Relaxed structures: Im-3m Mo(110) on P6/mmm TiB2(10-12)

8 cells of Mo(110) on 3 of TiB2(10-12), with [001] along [10-1-1]; the film is strained by +1.9% and −2.3% in the plane and +0.2% along its normal. The learned potential PET-MAD placed the film on the substrate, for up to three pairs of terminations. DFT then relaxed up to 6 Å on each side of the interface, with the rest of the substrate held and the rest of the film rigid, and the same atoms of each slab alone.

The interface (B48Mo48Ti24), relaxed in r2SCAN+rVV10:
120
Lattice="0 6.1514 0 -9.0793 0 0 0 0 36" pbc="T T F"
Ti -6.054 0.588 6.549
Ti -3.028 0.588 6.549
Ti -0.002 0.588 6.549
B -6.053 4.386 6.986
B -3.026 4.386 6.986
B 0 4.386 6.986
B -7.566 5.12 7.235
B -4.539 5.12 7.235
B -1.513 5.12 7.235
Ti -7.567 2.854 7.843
Ti -4.541 2.854 7.843
Ti -1.514 2.854 7.843
B -7.566 0.482 8.269
B -4.54 0.482 8.269
B -1.514 0.482 8.269
B -6.054 1.237 8.726
B -3.027 1.237 8.726
B -0.001 1.237 8.726
Ti -6.053 5.062 9.229
Ti -3.026 5.062 9.229
Ti 0 5.062 9.229
B -6.053 2.721 9.673
B -3.027 2.721 9.673
B 0 2.721 9.673
B -7.566 3.473 10.108
B -4.54 3.473 10.108
B -1.514 3.473 10.108
Ti -7.566 1.133 10.568
Ti -4.54 1.133 10.568
Ti -1.513 1.133 10.568
B -7.566 4.958 11.035
B -4.54 4.958 11.035
B -1.513 4.958 11.035
B -6.053 5.7 11.481
B -3.026 5.7 11.481
B 0 5.7 11.481
Ti -6.051 3.363 11.943
Ti -3.023 3.361 11.949
Ti -0.003 3.363 11.945
B -6.052 1.034 12.402
B -3.025 1.031 12.403
B 0 1.033 12.41
B -7.568 1.78 12.849
B -4.538 1.775 12.856
B -1.51 1.776 12.864
Ti -7.571 5.603 13.322
Ti -4.537 5.595 13.324
Ti -1.515 5.605 13.35
B -7.567 3.271 13.758
B -4.534 3.267 13.778
B -1.512 3.27 13.783
B -6.049 4.011 14.211
B -3.025 4.021 14.237
B 0.001 4.034 14.222
Ti -6.062 1.649 14.681
Ti -9.065 1.697 14.704
Ti -3.019 1.656 14.663
B -6.065 5.5 15.149
B -3.022 5.5 15.2
B -0.002 5.509 15.189
B -4.548 0.028 15.605
B -7.6 0.105 15.62
B -1.489 0.092 15.748
Ti -7.512 3.94 15.966
Ti -1.54 3.958 16.015
Ti -4.557 3.866 16.076
B -4.5 1.516 16.404
B -7.574 1.639 16.576
B -1.392 1.625 16.624
B -5.961 2.254 16.85
B -2.996 2.178 16.879
B -9.05 2.631 16.905
Mo -6.208 0.014 17.451
Mo -1.86 0.056 18.369
Mo -8.758 4.671 18.423
Mo -1.893 3.1 18.545
Mo -4.318 1.747 18.597
Mo -6.487 3.364 18.597
Mo -4.12 4.843 18.622
Mo -8.727 1.434 18.658
Mo -4.195 0.147 20.712
Mo -1.942 1.634 20.734
Mo -6.478 1.676 20.74
Mo -8.742 3.185 20.714
Mo -1.893 4.719 20.739
Mo -6.475 4.813 20.714
Mo -8.733 0.08 20.775
Mo -4.181 3.238 20.754
Mo -6.451 0.133 22.936
Mo -1.94 0.116 22.936
Mo -6.47 3.211 22.93
Mo -8.737 1.665 22.958
Mo -4.186 1.674 22.957
Mo -1.915 3.195 22.951
Mo -8.725 4.738 22.953
Mo -4.195 4.749 22.95
Mo -8.732 0.13 25.168
Mo -4.192 0.13 25.168
Mo -6.462 1.668 25.168
Mo -1.922 1.668 25.168
Mo -8.732 3.206 25.168
Mo -4.192 3.206 25.168
Mo -6.462 4.744 25.168
Mo -1.922 4.744 25.168
Mo -6.461 0.127 27.399
Mo -1.922 0.127 27.399
Mo -8.731 1.665 27.399
Mo -4.191 1.665 27.399
Mo -6.461 3.203 27.399
Mo -1.922 3.203 27.399
Mo -8.731 4.741 27.399
Mo -4.191 4.741 27.399
Mo -8.734 0.129 29.512
Mo -4.194 0.129 29.512
Mo -6.464 1.667 29.512
Mo -1.925 1.667 29.512
Mo -8.734 3.205 29.512
Mo -4.194 3.205 29.512
Mo -6.464 4.743 29.512
Mo -1.925 4.743 29.512

The strained slab of Im-3m Mo(110) alone (Mo48), relaxed in r2SCAN+rVV10:
48
Lattice="0 6.1514 0 -9.0793 0 0 0 0 24" pbc="T T F"
Mo -6.452 0.099 6.532
Mo -1.913 0.099 6.532
Mo -8.722 1.637 6.532
Mo -4.183 1.637 6.532
Mo -6.452 3.175 6.532
Mo -1.913 3.175 6.532
Mo -8.722 4.712 6.532
Mo -4.183 4.712 6.532
Mo -8.723 0.1 8.648
Mo -4.184 0.1 8.648
Mo -6.454 1.637 8.648
Mo -1.914 1.637 8.648
Mo -8.723 3.175 8.648
Mo -4.184 3.175 8.648
Mo -6.454 4.713 8.648
Mo -1.914 4.713 8.648
Mo -6.452 0.099 10.88
Mo -1.913 0.099 10.88
Mo -8.722 1.637 10.88
Mo -4.183 1.637 10.88
Mo -6.452 3.175 10.88
Mo -1.913 3.175 10.88
Mo -8.722 4.713 10.88
Mo -4.183 4.713 10.88
Mo -8.722 0.1 13.107
Mo -4.183 0.1 13.107
Mo -6.452 1.638 13.107
Mo -1.913 1.638 13.107
Mo -8.722 3.175 13.107
Mo -4.183 3.175 13.107
Mo -6.452 4.713 13.107
Mo -1.913 4.713 13.107
Mo -6.452 0.097 15.338
Mo -1.912 0.097 15.338
Mo -8.721 1.635 15.338
Mo -4.182 1.635 15.338
Mo -6.452 3.172 15.338
Mo -1.912 3.172 15.338
Mo -8.721 4.71 15.338
Mo -4.182 4.71 15.338
Mo -8.724 0.099 17.451
Mo -4.185 0.099 17.451
Mo -6.454 1.637 17.451
Mo -1.915 1.637 17.451
Mo -8.724 3.175 17.451
Mo -4.185 3.175 17.451
Mo -6.454 4.712 17.451
Mo -1.915 4.712 17.451

The interface (B48Mo48Ti24), relaxed in r2SCAN+rVV10:
120
Lattice="0 6.1514 0 -9.0793 0 0 0 0 38.4" pbc="T T F"
B -9.078 4.304 7.696
B -6.052 4.304 7.696
B -3.025 4.304 7.696
B -7.565 5.074 7.983
B -4.539 5.074 7.983
B -1.512 5.074 7.983
Ti -7.566 2.868 8.401
Ti -4.54 2.868 8.401
Ti -1.513 2.868 8.401
B -7.566 0.475 8.807
B -4.539 0.475 8.807
B -1.513 0.475 8.807
B -6.053 1.223 9.239
B -3.027 1.223 9.239
B 0 1.223 9.239
Ti -6.053 5.091 9.796
Ti -3.027 5.091 9.796
Ti 0 5.091 9.796
B -6.053 2.712 10.226
B -3.027 2.712 10.226
B 0 2.712 10.226
B -7.567 3.469 10.678
B -4.54 3.469 10.678
B -1.514 3.469 10.678
Ti -7.566 1.142 11.129
Ti -4.54 1.142 11.129
Ti -1.514 1.142 11.129
B -7.566 4.961 11.597
B -4.54 4.961 11.597
B -1.513 4.961 11.597
B -6.053 5.706 12.051
B -3.027 5.706 12.051
B -0.001 5.706 12.051
Ti -6.053 3.369 12.502
Ti -3.026 3.369 12.502
Ti 0 3.369 12.502
B -6.05 1.047 12.97
B -3.03 1.047 12.97
B 0 1.045 12.968
B -7.562 1.788 13.417
B -4.54 1.79 13.43
B -1.518 1.788 13.417
Ti -7.565 5.607 13.869
Ti -4.54 5.615 13.875
Ti -1.515 5.607 13.869
B -7.562 3.273 14.342
B -4.54 3.281 14.347
B -1.518 3.273 14.342
B -6.046 4.016 14.798
B -3.034 4.016 14.798
B 0 4.019 14.771
Ti 0 1.684 15.242
Ti -6.05 1.716 15.282
Ti -3.03 1.716 15.283
B -6.049 5.503 15.677
B -3.03 5.503 15.677
B 0 5.49 15.688
B -7.559 0.1 16.133
B -4.54 0.129 16.122
B -1.521 0.1 16.133
Ti -7.579 3.908 16.604
Ti -1.501 3.908 16.604
Ti -4.54 3.935 16.73
B -4.54 1.647 17.144
B -7.558 1.602 17.175
B -1.522 1.603 17.176
B 0 2.341 17.36
B -6.088 2.356 17.718
B -2.991 2.356 17.718
Ti -6.035 0.011 17.809
Ti -3.045 0.01 17.809
Ti 0 0.023 17.832
Mo -4.54 2.277 19.491
Mo -0.001 2.593 19.476
Mo -6.714 4.002 19.541
Mo -2.367 4.002 19.541
Mo -6.948 1.029 19.844
Mo -2.133 1.029 19.844
Mo -4.54 5.343 19.877
Mo -0.001 5.493 20.07
Mo -4.54 0.915 21.948
Mo -6.811 2.497 21.929
Mo -2.27 2.497 21.929
Mo -0.001 0.944 22.047
Mo -4.54 3.939 21.959
Mo -0.001 3.968 21.985
Mo -6.77 5.54 22.003
Mo -2.31 5.54 22.003
Mo -6.796 0.937 24.187
Mo -2.285 0.936 24.187
Mo -4.541 2.444 24.177
Mo -0.001 2.455 24.2
Mo -6.807 4.005 24.189
Mo -2.274 4.005 24.189
Mo -4.54 5.525 24.202
Mo -0.001 5.522 24.203
Mo -4.54 0.922 26.41
Mo -0.001 0.922 26.41
Mo -6.81 2.46 26.41
Mo -2.27 2.46 26.41
Mo -4.54 3.998 26.41
Mo -0.001 3.998 26.41
Mo -6.81 5.536 26.41
Mo -2.27 5.536 26.41
Mo -6.809 0.919 28.641
Mo -2.27 0.919 28.641
Mo -4.539 2.457 28.641
Mo 0 2.457 28.641
Mo -6.809 3.995 28.641
Mo -2.27 3.995 28.641
Mo -4.539 5.533 28.641
Mo 0 5.533 28.641
Mo -4.542 0.921 30.754
Mo -0.003 0.921 30.754
Mo -6.812 2.459 30.754
Mo -2.272 2.459 30.754
Mo -4.542 3.997 30.754
Mo -0.003 3.997 30.754
Mo -6.812 5.535 30.754
Mo -2.272 5.535 30.754
